Relaxed surfaces of MgSnB2O6 (R-3)

Miller indices refer to the conventional cell with roughly a = 4.7 Å, c = 14.8 Å. A slab's termination, or an adsorbate's site, needn't be the most stable one. Unless it was free, the lattice is the bulk crystal's, which may come from another functional.

A (10-14) slab (8 B, 4 Mg, 24 O and 4 Sn atoms), relaxed in r2SCAN:
40
Lattice="4.7149 0 0 0 7.3773 0 0 0 24.2355" pbc="T T F"
O 0.806 2.951 7.168
O 3.987 6.613 7.205
O 1.372 0.217 7.841
B 4.668 0.154 7.845
B 0.061 3.808 7.924
O 3.386 3.79 7.872
Mg 2.439 5.748 8.032
Sn 2.311 2.021 8.106
O 4.036 1.125 8.694
O 0.71 4.7 8.783
O 1.662 2.302 10.002
O 3.057 5.982 9.986
Mg 4.685 1.319 10.721
O 3.731 3.213 10.726
Sn 0.018 5.026 10.706
O 0.979 6.856 10.731
B 2.357 3.214 10.769
B 2.356 6.857 10.784
O 1.669 4.104 11.549
O 3.025 0.371 11.586
O 4.047 5.343 12.65
O 0.689 1.61 12.687
Sn 2.34 0.688 13.529
B 0 2.501 13.466
O 3.342 2.502 13.51
Mg 2.387 4.396 13.515
B 0.002 6.235 13.451
O 1.378 6.236 13.505
O 0.695 3.412 14.233
O 4.016 7.11 14.25
O 1.647 1.015 15.453
O 3.036 4.59 15.541
Sn 0.047 3.693 16.13
Mg 4.633 7.344 16.204
B 2.296 1.907 16.312
O 3.686 1.924 16.364
O 0.986 5.498 16.394
B 2.404 5.561 16.391
O 3.086 6.479 17.031
O 1.551 2.763 17.068

A (01-12) slab (6 B, 3 Mg, 18 O and 3 Sn atoms), relaxed in r2SCAN:
30
Lattice="4.7149 0 0 0 5.674 0 0 0 27.1461" pbc="T T F"
O 1.161 4.769 8.38
B 4.584 4.733 8.77
O 3.762 0.178 8.987
O 3.974 3.538 9.178
Mg 4.652 1.768 9.999
Sn 2.371 4.596 9.951
O 1.671 2.741 10.67
O 0.833 5.667 10.877
O 3.388 5.03 11.746
B 2.338 2.221 11.77
O 3.715 2.219 11.777
B 0.049 5.04 11.814
O 1.66 1.679 12.836
O 0.695 4.425 12.866
Sn 0 2.634 13.573
Mg 2.357 5.471 13.573
O 4.02 0.844 14.281
O 3.055 3.589 14.31
B 4.666 0.228 15.332
O 1.327 0.238 15.4
O 1 3.049 15.369
B 2.377 3.047 15.376
O 3.882 5.275 16.269
O 3.043 2.527 16.476
Mg 0.063 3.5 17.147
Sn 2.344 0.672 17.195
O 0.741 1.731 17.968
O 0.953 5.09 18.159
B 0.131 0.535 18.377
O 3.554 0.499 18.766

A (10-17) slab (24 B, 12 Mg, 72 O and 12 Sn atoms), relaxed in r2SCAN:
120
Lattice="9.4299 0 0 -2.3575 10.7498 0 0 0 25.7795" pbc="T T F"
O 0.799 0.468 7.193
O 5.591 0.538 7.174
O 3.326 1.191 7.321
B 4.697 1.45 7.571
B 0.063 1.507 7.686
O 8.144 1.464 7.693
Mg 2.653 2.966 7.759
O 4.873 2.711 8.112
O 1.589 7.815 8.112
O 6.254 7.768 8.07
O 0.738 2.653 8.203
Sn -0.089 10.498 8.318
Sn 4.716 10.655 8.324
O -1.037 8.744 8.522
B 6.97 8.752 8.548
O 3.715 8.87 8.547
B 2.305 8.828 8.554
O 7.79 4.293 9.032
O 3.084 4.375 8.999
Mg 0.067 7.156 9.194
Mg 4.766 7.184 9.186
O 6.398 9.887 9.19
O 1.67 9.957 9.162
O 0.976 5.328 9.518
O 5.701 5.322 9.519
B 7.093 5.331 9.542
B 2.343 5.39 9.563
O 1.655 0.683 10.03
O 6.354 0.743 10.024
Sn -0.041 3.553 9.963
Sn 4.766 3.567 9.985
O 3.032 6.423 10.146
O 7.753 6.406 10.131
O 3.697 1.812 10.444
B 2.328 1.786 10.521
B 7.072 1.806 10.522
O 8.441 1.784 10.508
O 1.634 2.864 11.002
O 6.381 2.875 11.038
O 0.694 7.9 11.006
O 5.396 7.881 11.008
Mg 2.327 10.744 11.011
Mg 7.047 10.724 11.023
O -1.378 8.942 11.502
O 3.332 8.948 11.501
B 4.708 8.946 11.532
B -0.003 8.954 11.544
O -0.665 4.329 11.818
O 4.044 4.335 11.79
Sn 7.092 7.152 11.928
Sn 2.373 7.17 11.952
O 0.67 10.031 12.07
O 5.384 10.024 12.051
B 0.006 5.386 12.374
O 1.387 5.409 12.383
B 4.718 5.383 12.373
O 6.097 5.398 12.407
O 0.692 0.806 12.834
O 5.412 0.817 12.827
Mg 2.341 3.615 12.871
Mg 7.089 3.623 12.909
O -0.692 6.432 12.945
O 4.018 6.421 12.953
O 3.333 1.84 13.373
O 8.043 1.829 13.396
B -0.006 1.851 13.406
B 4.712 1.854 13.407
O 1.688 7.964 13.728
O 6.402 7.957 13.71
Sn 7.057 0.068 13.828
Sn 2.338 0.086 13.852
O 0.665 2.909 13.961
O 5.386 2.903 13.99
B 2.365 9.041 14.248
B 7.076 9.033 14.236
O -0.98 9.046 14.278
O 3.74 9.039 14.278
O 3.049 4.363 14.741
O 7.796 4.374 14.777
Mg 4.745 7.244 14.769
Mg 0.026 7.264 14.756
O 1.676 10.107 14.771
O 6.378 10.088 14.774
B 2.358 5.432 15.257
O 5.733 5.426 15.336
O 0.989 5.454 15.271
B 7.102 5.452 15.258
O 1.677 0.832 15.649
O 6.398 0.815 15.634
O 7.775 6.555 15.749
Sn 0.041 3.685 15.817
Sn 4.664 3.671 15.795
O 3.075 6.495 15.755
B 7.087 1.848 16.217
B 2.337 1.906 16.237
O 3.729 1.916 16.261
O 8.454 1.91 16.261
Mg 4.663 0.054 16.594
Mg 9.363 0.082 16.586
O 5.402 8.03 16.617
O 0.675 8.101 16.59
O 1.639 2.945 16.747
O 6.346 2.863 16.781
O 3.358 9.117 17.232
B 0.102 9.236 17.231
B 4.768 9.16 17.225
O -1.32 9.244 17.258
Sn 2.357 7.333 17.456
Sn 7.162 7.49 17.461
O -0.738 4.585 17.577
O 4.557 4.527 17.668
O 0.819 10.22 17.709
O 5.484 10.172 17.667
Mg 6.777 4.272 18.021
B -0.063 5.731 18.094
O 1.286 5.774 18.086
B 4.733 5.788 18.208
O 6.104 6.047 18.459
O 3.839 6.7 18.606
O -0.799 6.77 18.587

A (2-1-16) slab (12 B, 6 Mg, 36 O and 6 Sn atoms), relaxed in r2SCAN:
60
Lattice="7.3773 0 0 -3.0134 7.5902 0 0 0 26.5572" pbc="T T F"
O 2.73 6.966 8.457
B 2.191 5.679 8.592
O 2.977 4.6 8.748
O 0.777 5.76 8.717
O 4.701 1.92 8.791
Sn 3.883 0.154 9.138
O 1.97 0.824 9.121
Mg 0.018 0.159 9.263
O 0.758 2.826 9.456
B 1.83 2.138 9.74
B 5.525 2.266 9.824
O 5.542 3.562 10.275
O 6.257 1.267 10.462
O 4.681 6.208 10.515
Mg 0.094 4.288 10.615
Sn 3.671 4.345 10.614
O 2.795 2.461 10.715
O 0.95 7.48 11.14
O 1.874 5.284 11.16
B -1.859 6.561 11.553
B 1.864 6.563 11.64
O 1.12 0.273 12.022
O -0.964 5.644 12.042
O 0.297 3.01 12.337
Mg 2.977 1.232 12.424
Sn 6.685 1.215 12.477
O 2.765 6.951 12.598
O 4.86 2.124 12.745
O 3.982 4.327 12.689
B 4.865 3.414 13.214
B 1.162 3.372 13.343
O 1.167 4.662 13.812
O 2.045 2.458 13.868
O 0.249 7.425 13.959
Sn -0.658 5.571 14.081
Mg 3.049 5.554 14.133
O 5.73 3.776 14.22
O -0.386 1.142 14.515
O -2.471 6.513 14.536
B 4.163 0.223 14.917
B 0.508 0.225 15.004
O 4.153 1.502 15.397
O 2.063 6.896 15.417
O 3.232 4.325 15.842
Sn 2.356 2.441 15.943
Mg 5.932 2.498 15.942
O 1.346 0.578 16.042
O -0.23 5.519 16.095
O 0.485 3.224 16.282
B 0.502 4.52 16.733
B 4.197 4.648 16.817
O 5.269 3.96 17.101
Mg -1.369 6.627 17.295
O 4.057 5.962 17.436
Sn 2.143 6.632 17.42
O 5.25 1.026 17.841
O 3.05 2.186 17.81
O 1.326 4.866 17.766
B 3.835 1.107 17.965
O 0.283 7.411 18.1
